Relaxed structures: amorphous Ge20Te68Se12

A learned potential made each cell by melting and quenching, and DFT then relaxed it at 0 K.

A cell of the glass, with its volume free (20 Ge, 12 Se and 68 Te atoms), relaxed in r2SCAN+rVV10:
100
Lattice="15.1401 0 0 0 15.1401 0 0 0 15.1401" pbc="T T T"
Te 7.563 8.112 0.383
Se 8.148 12.119 0.43
Te 8.936 0.939 0.658
Ge 4.373 12.696 0.811
Te 12.811 0.247 0.95
Te 13.781 6.081 0.953
Te 1.731 12.64 0.962
Te 1.49 4.609 1.102
Te 13.728 9.176 1.052
Te 6.465 4.334 1.522
Te 10.95 6.01 1.617
Se 4.843 10.497 1.635
Te 12.046 2.82 1.667
Ge 7.209 10.34 1.707
Ge 7.531 14.071 1.7
Te 1.604 1.444 2.193
Te 13.594 12.062 2.247
Te 1.737 8.957 2.459
Te 5.097 14.443 2.566
Te 8.183 2.6 2.829
Se 11.116 12.924 3.286
Te 1.806 14.004 3.342
Te 3.616 7.265 3.54
Ge 2.283 5.023 3.588
Te 4.245 3.258 3.847
Se 8.267 9.946 3.812
Te 8.572 14.108 4.08
Te 11.399 2.354 4.355
Te 13.463 7.103 4.478
Se 11.998 9.263 4.504
Ge 13.812 10.811 4.529
Te 1.212 10.283 4.83
Te 13.634 0.85 4.936
Te 0.271 4.546 5.125
Se 9.91 6.188 5.23
Ge 7.708 11.846 5.18
Ge 12.144 13.879 5.268
Te 5.277 11.072 5.571
Te 5.94 6.655 5.976
Ge 5.2 4.148 6.115
Te 7.421 2.756 6.273
Se 13.631 12.353 6.341
Ge 11.947 6.331 6.518
Te 5.257 0.051 6.867
Te 3.654 12.975 6.893
Te 1.481 2.417 7.035
Ge 8.337 6.403 6.973
Te 10.26 14.483 6.971
Te 9.412 11.834 7.198
Te 12.637 3.968 7.518
Te 14.553 8.929 7.612
Te 1.206 6.837 7.688
Te 3.42 4.049 8.088
Te 8.765 8.581 8.326
Te 8.268 4.224 8.455
Te 12.058 8.115 8.462
Te 1.568 0.079 8.853
Te 6.031 8.628 9.13
Te 14.023 0.524 9.182
Te 6.773 14.855 9.163
Te 2.223 10.622 9.815
Te 2.826 7.916 9.874
Te 12.122 12.767 9.881
Te 6.212 11.203 10.023
Te 9.997 1.482 10.09
Te 13.198 4.648 10.129
Te 5.935 2.198 10.493
Te 10.304 11.074 11.089
Ge 11.001 3.638 11.245
Se 9.259 5.31 11.151
Te 5.115 5.193 11.285
Ge 11.392 14.801 11.401
Te 13.872 9.115 11.611
Te 3.734 13.832 11.793
Te 13.585 0.989 11.931
Ge 0.841 10.565 12.016
Te 0.947 6.419 12.15
Ge 4.208 1.224 12.281
Te 1.941 2.491 12.301
Te 7.557 14.174 12.399
Te 0.25 13.049 12.496
Te 10.642 6.967 12.619
Ge 5.927 10.639 12.567
Ge 3.012 4.844 12.666
Te 4.388 8.564 12.881
Ge 12.158 10.572 12.876
Te 8.127 9.332 13.112
Ge 7.461 1.864 13.197
Te 14.207 4.869 13.501
Se 11.147 3.175 13.64
Ge 5.442 12.858 13.607
Te 10.14 13.935 13.574
Se 13.233 12.511 13.808
Te 2.331 9.909 14.089
Se 5.258 1.659 14.333
Se 7.687 4.684 14.333
Ge 10.055 5.199 14.446
Te 11.221 9.335 15.017
Te 0.135 0.92 15.088
Te 3.693 5.77 15.062

A cell of the glass, with its volume free (20 Ge, 12 Se and 68 Te atoms), relaxed in r2SCAN+rVV10:
100
Lattice="15.168 0 0 0 15.168 0 0 0 15.168" pbc="T T T"
Te 11.265 13.606 0.024
Te 11.311 9.528 0.106
Te 5.182 2.515 0.268
Te 8.155 3.715 0.48
Te 6.806 8.632 0.764
Te 13.215 2.277 0.934
Te 2.076 0.091 0.955
Te 5.057 6.206 1.217
Te 5.45 0.22 1.725
Te 2.344 7.437 1.706
Te 9.371 1.61 1.775
Te 2.567 11.16 2.403
Te 10.838 5.768 2.464
Te 14.61 7.842 2.47
Ge 8.093 5.568 2.609
Te 10.843 9.215 2.805
Te 12.802 0.22 2.889
Te 13.962 11.79 3.267
Te 1.852 13.787 3.256
Te 14.671 5.087 3.377
Ge 2.003 5.748 3.69
Se 3.647 4.052 3.816
Te 11.287 11.758 3.864
Te 5.715 12.372 4.175
Te 0.475 2.052 4.358
Te 7.821 3.629 4.423
Te 15.121 9.636 4.634
Se 4.786 8.511 4.792
Se 11.261 4.944 4.917
Te 8.302 7.716 4.875
Te 11.752 1.081 5.287
Te 8.075 13.413 5.259
Te 4.083 0.52 5.556
Ge 2.684 2.728 5.604
Te 12.476 6.907 5.867
Te 1.431 6.796 6.014
Ge 5.215 10.548 6.004
Ge 7.564 5.554 6.166
Ge 14.134 1.328 6.414
Ge 3.885 7.337 6.666
Te 10.272 8.47 6.702
Te 2.88 10.94 7.14
Te 14.592 14.056 7.238
Te 5.188 5.155 7.254
Te 8 1.34 7.451
Ge 7.813 12.592 7.722
Ge 5.467 0.703 7.781
Te 7.105 10.101 7.812
Te 2.22 3.651 7.949
Se 9.103 5.398 8.005
Te 14.197 3.111 8.304
Te 12.831 9.875 8.391
Te 1.769 14.656 8.507
Te 10.24 13.095 8.573
Te 11.435 2.626 8.713
Te 3.627 8.813 8.827
Te 5.611 13.459 8.767
Te 7.944 3.448 9.243
Te 15.129 7.365 9.356
Te 4.267 2.047 9.71
Ge 10.99 10.892 9.856
Te 0.249 11.291 9.99
Te 5.742 6.765 10.347
Te 12.465 6.442 10.376
Te 9.132 9.175 10.499
Te 1.01 0.263 11.044
Te 1.185 5.639 11.217
Ge 14.025 9.141 11.21
Te 2.74 11.552 11.245
Ge 11.348 2.901 11.304
Se 12.519 14.563 11.308
Te 6.294 1.149 11.532
Ge 14.618 13.399 11.53
Te 10.193 5.223 11.84
Se 8.675 13.166 11.963
Te 5.201 4.607 12.093
Ge 13.965 5.201 12.143
Se 11.888 11.045 12.139
Se 5.921 10.689 12.199
Se 13.514 2.845 12.28
Ge 8.301 10.833 12.381
Ge 5.747 8.311 12.469
Ge 11.021 13.222 12.621
Te 9.734 1.372 12.714
Te 4.982 14.283 12.928
Se 3.539 8.149 13.341
Ge 1.617 11.049 13.554
Te 2.946 2.169 13.671
Se 7.506 7.403 13.829
Te 0.114 8.935 13.801
Se 14.845 12.578 13.797
Ge 3.888 5.885 14.002
Te 1.692 4.475 14.547
Te 13.563 6.104 14.55
Te 10.839 5.004 14.706
Te 6.926 14.126 14.875
Ge 11.009 1.051 14.992
Te 8.79 10.719 15.029
Te 14.678 15.134 15.013
Te 3.667 11.583 15.12

A cell of the glass, with its volume free (20 Ge, 12 Se and 68 Te atoms), relaxed in r2SCAN+rVV10:
100
Lattice="15.1213 0 0 0 15.1213 0 0 0 15.1213" pbc="T T T"
Ge 5.374 7.273 0.498
Te 11.254 9.948 0.638
Te 12.607 1.661 0.667
Ge 14.735 0.128 0.796
Te 6.604 3.343 0.831
Te 10.963 13.368 0.792
Te 3.597 9.033 1.149
Ge 7.29 11.221 1.282
Ge 8.362 13.472 1.337
Te 1.719 1.459 1.671
Te 8.939 2.147 1.804
Te 13.78 3.968 1.807
Te 1.836 12.199 1.758
Ge 9.054 9.663 2.07
Te 0.819 6.261 2.211
Te 9.005 7.034 2.329
Te 14.39 13.24 2.497
Te 14.623 8.524 3.092
Se 5.68 11.149 3.063
Te 4.966 3.028 3.232
Te 6.363 7.082 3.158
Te 11.851 14.818 3.412
Te 7.862 14.638 3.586
Te 12.178 7.571 3.843
Te 9.208 3.871 4.035
Se 3.943 14.121 3.989
Te 0.53 1.046 4.196
Ge 6.704 4.606 4.305
Te 3.114 7.213 4.323
Te 9.47 10.68 4.474
Ge 7.316 12.227 4.473
Ge 2.873 0.61 5.386
Te 0.736 3.796 5.373
Te 13.013 3.531 5.506
Te 13.172 11.059 5.561
Se 3.717 2.784 5.745
Ge 12.237 13.51 5.655
Ge 12.276 5.974 5.953
Te 2.348 10.757 6.012
Te 0.859 6.774 6.137
Ge 3.884 12.863 6.053
Te 4.28 8.821 6.396
Te 6.088 5.397 6.703
Te 9.825 5.734 6.737
Te 6.307 12.398 6.914
Te 14.148 14.923 6.901
Se 6.506 1.046 7.032
Se 10.371 0.736 7.322
Te 10.224 13.281 7.268
Se 2.738 14.483 7.399
Te 8.382 9.774 7.639
Te 14.35 10.774 8.023
Ge 6.232 3.166 8.085
Te 13.593 6.684 8.123
Ge 14.567 4.114 8.339
Te 10.536 8.127 8.339
Ge 8.352 0.921 8.549
Te 2.601 7.025 8.515
Ge 13.355 0.779 9.179
Se 8.198 3.104 9.461
Te 4.018 3.206 9.487
Te 12.161 3.099 9.57
Te 12.02 10.604 9.657
Se 0.412 1.24 10.156
Te 8.211 14.064 10.234
Te 1.191 5.229 10.329
Te 1.492 12.837 10.326
Te 7.642 10.028 10.357
Se 12.556 14.101 10.505
Te 6.672 6.361 10.683
Te 4.976 10.102 10.671
Te 0.921 10.033 10.836
Te 4.06 7.404 11.121
Te 3.985 13.507 11.241
Te 9.642 5.539 11.39
Te 14.636 7.086 11.547
Ge 10.452 14.42 11.59
Te 5.036 2.366 11.857
Te 13.605 10.775 12.041
Ge 12.428 2.398 12.136
Te 10.778 7.936 12.244
Ge 14.678 1.331 12.403
Ge 6.166 4.668 12.616
Se 10.315 1.427 12.665
Te 10.432 12.303 13.143
Se 12.408 4.508 13.192
Se 0.923 2.943 13.495
Te 14.947 14.159 13.568
Te 2.549 9.65 13.697
Te 8.489 4.584 13.838
Te 6.297 10.723 14.047
Te 3.719 13.166 14.027
Te 7.356 8.171 14.156
Te 0.509 6.796 14.271
Te 4.295 5.214 14.402
Te 7.564 14.822 14.368
Ge 14.449 4.478 14.462
Te 11.531 7.332 14.876
Te 4.961 0.318 15.036
Te 0.372 10.637 15.094

A cell of the glass, with its volume free (20 Ge, 12 Se and 68 Te atoms), relaxed in r2SCAN+rVV10:
100
Lattice="15.1244 0 0 0 15.1244 0 0 0 15.1244" pbc="T T T"
Ge 12.431 14.971 0.266
Te 4.222 7.315 0.464
Te 10.053 8.371 0.489
Te 6.442 13.778 0.725
Se 4.964 2.458 0.752
Te 1.292 7.966 0.868
Te 2.102 14.694 0.895
Se 10.374 0.478 1.305
Te 2.723 12.05 1.338
Te 1.527 3.538 1.414
Se 13.05 5.782 1.367
Te 9.285 4.254 1.725
Te 7.231 10.076 1.685
Te 13.973 13.696 1.943
Ge 0.295 5.787 1.956
Te 13.425 2.762 2.595
Ge 10.857 2.399 2.685
Te 12.712 10.087 2.699
Te 11.012 12.333 2.701
Te 7.99 7.565 2.98
Ge 5.291 2.04 3.092
Te 4.879 10.106 3.29
Te 7.401 0.657 3.605
Te 8.483 11.73 3.741
Te 3.418 0.454 4.088
Te 13.808 0.454 4.071
Te 5.071 4.444 4.052
Te 7.937 4.709 4.141
Te 2.023 3.398 4.359
Te 1.53 9.45 4.404
Te 0.705 5.921 4.504
Se 11.135 5.94 4.708
Te 5.914 8.043 4.909
Se 10.35 2.082 4.96
Te 1.394 12.151 4.958
Se 10.927 9.375 5.505
Ge 11.732 3.865 5.899
Te 5.269 12.781 6.201
Ge 4.812 0.223 6.33
Te 7.153 1.384 6.315
Te 9.572 13.154 6.322
Te 14.863 8.484 6.439
Ge 10.994 7.285 6.639
Ge 7.675 9.642 6.553
Te 13.202 12.425 6.585
Te 14.125 2.575 6.71
Ge 11.067 11.118 7.146
Te 0.541 0.127 7.297
Te 8.457 7.117 7.564
Te 3.619 7.51 7.581
Te 2.04 11.772 7.646
Ge 14.759 10.741 7.753
Te 10.18 3.43 8.127
Te 12.839 6.693 8.348
Te 3.466 1.107 8.451
Ge 6.381 12.393 8.519
Se 6.39 10.035 8.645
Te 4.488 5.186 8.704
Ge 12.437 2.297 8.763
Te 8.672 13.626 8.933
Te 2.033 3.938 9.025
Te 6.014 1.871 9.472
Te 12.205 14.939 9.515
Te 10.846 10.348 9.613
Te 14.929 14.893 9.928
Ge 2.697 8.086 9.978
Te 9.053 7.767 10.249
Te 14.014 10.212 10.209
Ge 11.354 5.334 10.269
Te 0.822 6.231 10.302
Se 4.864 12.909 10.263
Se 13.244 3.505 10.699
Te 7.692 5.126 10.733
Te 1.697 10.386 10.697
Ge 5.811 14.917 11.131
Te 8.818 1.969 11.348
Se 4.514 8.01 11.561
Te 8.253 14.39 12.052
Ge 11.921 1.771 12.292
Te 3.712 0.214 12.649
Te 12.391 6.893 12.552
Te 7.636 11.035 12.611
Se 3.944 4.343 12.667
Ge 6.312 4.632 12.908
Ge 3.478 6.618 13.195
Te 0.877 7.022 13.274
Te 11.657 13.678 13.304
Te 9.5 6.752 13.435
Te 14.253 1.099 13.737
Te 7.338 2.365 13.707
Te 0.194 3.772 13.749
Te 2.047 10.99 13.916
Te 14.536 11.865 13.884
Se 11.189 3.416 14.139
Ge 12.954 4.933 14.236
Te 9.917 10.971 14.161
Te 5.462 11.778 14.222
Te 6.848 6.232 14.886
Ge 4.502 0.22 15.101
Te 13.057 9.804 15.076

A cell of the glass, with its volume free (20 Ge, 12 Se and 68 Te atoms), relaxed in r2SCAN+rVV10:
100
Lattice="15.1792 0 0 0 15.1792 0 0 0 15.1792" pbc="T T T"
Te 0.635 6.554 0.083
Te 6.53 2.096 0.321
Se 4.656 13.667 0.356
Te 11.117 0.148 0.477
Te 2.679 4.654 0.529
Te 2.031 10.31 0.648
Te 11.75 10.922 1.02
Ge 11.746 8.322 1.159
Te 13.71 14.783 1.259
Te 9.298 7.351 1.46
Te 7.745 0.068 1.978
Te 1.187 12.363 2.223
Te 10.553 3.225 2.307
Te 6.079 5.637 2.339
Te 0.311 8.066 2.414
Ge 5.841 13.459 2.393
Te 0.524 3.173 2.452
Te 6.878 10.908 2.779
Te 12.978 7.019 3.119
Te 2.284 1.155 3.233
Te 4.68 3.133 3.184
Ge 3.469 5.538 3.171
Te 10.114 11.199 3.29
Te 10.011 5.717 3.572
Te 4.496 9.718 3.822
Te 10.752 13.905 3.775
Ge 3.003 11.821 4.073
Te 13.821 10.529 4.407
Te 4.397 14.018 4.543
Te 6.693 7.227 4.627
Te 10.514 1.975 4.808
Te 0.726 4.754 4.827
Te 7.114 0.949 4.859
Te 13.304 1.676 5.105
Ge 8.722 14.062 5.428
Te 7.614 11.779 5.671
Te 4.409 6.463 5.957
Se 2.174 10.827 6.086
Te 2.083 2.581 6.191
Ge 0.022 11.808 6.229
Te 13.395 4.846 6.253
Se 0.552 14.12 6.305
Se 10.939 8.842 6.604
Ge 13.275 9.113 6.553
Te 5.773 4.114 6.843
Se 14.405 7.083 7.192
Ge 13.734 15.178 7.179
Te 7.278 8.737 7.577
Te 9.831 15.073 7.595
Te 6.588 1.213 7.727
Te 11.99 13.263 7.711
Te 3.847 0.806 8.205
Te 1.755 4.448 8.306
Te 14.1 10.857 8.399
Te 8.827 6.474 8.738
Te 4.217 11.483 8.769
Ge 10.555 8.394 8.938
Te 14.06 1.758 9.023
Ge 5.436 9.219 9.3
Te 6.624 12.815 9.26
Te 11.21 4.703 9.397
Te 1.548 8.808 9.46
Ge 3.586 3.099 9.602
Te 5.908 4.342 9.636
Te 3.798 7.232 9.637
Te 9.837 10.837 9.624
Te 9.711 2.517 9.987
Se 12.537 7.851 10.172
Se 1.206 14.158 10.308
Te 9.206 14.043 11.006
Ge 0.098 1.016 11.309
Se 6.308 9.128 11.565
Te 13.781 4.432 11.738
Ge 8.424 10.201 11.706
Ge 5.821 13.028 11.726
Te 12.294 11.497 11.859
Te 2.675 2.605 11.962
Te 1.225 5.423 11.967
Te 0.723 8.334 12.063
Ge 11.875 8.968 12.22
Te 3.685 11.449 12.245
Ge 2.574 13.937 12.187
Se 4.681 15.12 12.168
Se 13.095 14.772 12.312
Ge 9.963 2.414 12.591
Te 7.92 5.703 12.703
Te 5.682 4.027 13.027
Se 9.635 8.598 12.967
Te 8.159 12.522 13.084
Te 7.847 0.975 13.27
Ge 12.014 1.373 13.54
Te 14.618 11.31 13.504
Te 4.159 6.193 13.824
Te 10.06 4.598 14.005
Te 12.93 7.516 14.116
Ge 14.464 13.837 14.098
Se 1.496 14.769 14.149
Te 13.675 3.23 14.286
Ge 4.239 11.418 14.889
Te 6.375 10.008 15.164

A cell of the glass, with its volume free (20 Ge, 12 Se and 68 Te atoms), relaxed in r2SCAN+rVV10:
100
Lattice="15.095 0 0 0 15.095 0 0 0 15.095" pbc="T T T"
Te 11.594 3.881 0.045
Te 8.403 1.088 0.185
Ge 4.555 12.423 0.153
Te 3.515 7.429 0.333
Ge 5.638 5.9 0.542
Te 10.997 12.138 0.611
Ge 7.858 9.656 0.892
Te 9.047 3.586 1.104
Te 11.022 6.862 1.227
Te 5.221 10.096 1.213
Te 0.896 13.584 1.16
Te 13.779 6.722 1.818
Te 4.7 14.426 1.828
Te 15.014 2.394 2.232
Ge 13.096 4.226 2.227
Ge 2.424 3.729 2.313
Te 8.683 12.468 2.393
Ge 9.13 14.983 2.386
Te 5.807 4.272 2.614
Te 11.676 0.422 2.717
Te 15.06 10.11 2.857
Te 13.468 12.424 2.979
Te 10.892 9.033 3.146
Te 1.504 5.978 3.629
Te 2.896 13.305 3.625
Te 8.192 9.107 3.728
Se 7.784 1.125 3.913
Te 2.485 10.099 4.26
Se 12.251 3.797 4.446
Ge 14.395 2.747 4.793
Se 5.337 10.135 4.885
Se 3.252 1.926 5.024
Te 5.981 5.497 5.064
Te 12.002 7.376 5.219
Ge 11.902 14.8 5.202
Te 8.6 6.281 5.524
Te 12.061 12.203 5.477
Te 5.047 13.134 5.564
Ge 0.756 4.568 5.668
Te 14.305 0.4 5.918
Te 14.06 9.224 5.881
Ge 8.332 0.243 6.017
Te 8.365 12.763 6.296
Ge 4.533 0.448 6.458
Te 0.948 11.964 6.526
Se 10.532 0.925 6.767
Te 2.981 7.671 6.763
Te 2.924 3.744 6.86
Ge 4.647 9.657 7.057
Te 9.87 4.496 7.312
Te 6.658 1.561 7.502
Te 14.46 5.817 7.481
Te 10.463 8.995 7.685
Ge 2.904 11.142 8.109
Se 3.036 0.237 8.304
Te 10.229 13.393 8.46
Se 6.117 4.988 8.596
Te 13.077 9.143 8.563
Te 6.551 9.249 8.731
Te 1.549 8.948 8.85
Te 14.77 13.205 8.773
Te 14.771 3.395 8.873
Ge 8.378 4.844 9.409
Te 9.592 10.897 9.651
Te 6.308 13.096 9.732
Te 12.183 3.122 9.813
Ge 6.15 6.954 9.935
Ge 2.78 5.599 10.126
Ge 4.449 14.934 10.154
Ge 2.675 11.992 10.51
Se 8.397 6.852 10.744
Te 0.185 11.211 10.669
Te 12.378 14.326 10.666
Te 8.231 0.703 10.836
Te 12.036 5.724 10.87
Te 5.614 1.882 11.249
Te 2.663 3.138 11.339
Te 9.072 3.282 11.429
Se 4.453 6.765 11.534
Te 11.902 11.453 11.533
Se 2.741 14.104 11.57
Te 1.031 7.001 11.702
Te 3.966 10.303 12.065
Ge 6.027 11.91 12.061
Te 14.084 5.436 12.654
Te 11.28 8.771 12.675
Te 11.214 0.487 12.922
Te 7.998 10.387 12.968
Te 0.193 1.75 13.371
Te 9.483 12.768 13.365
Se 5.854 13.64 13.676
Ge 3.391 3.325 13.836
Te 13.719 9.066 13.944
Te 13.574 11.884 13.99
Se 5.664 3.989 14.14
Te 2.123 11.831 14.459
Te 13.402 0.023 14.617
Te 2.525 0.997 14.911
Te 7.767 7.154 14.912
Te 1.855 5.104 15.061
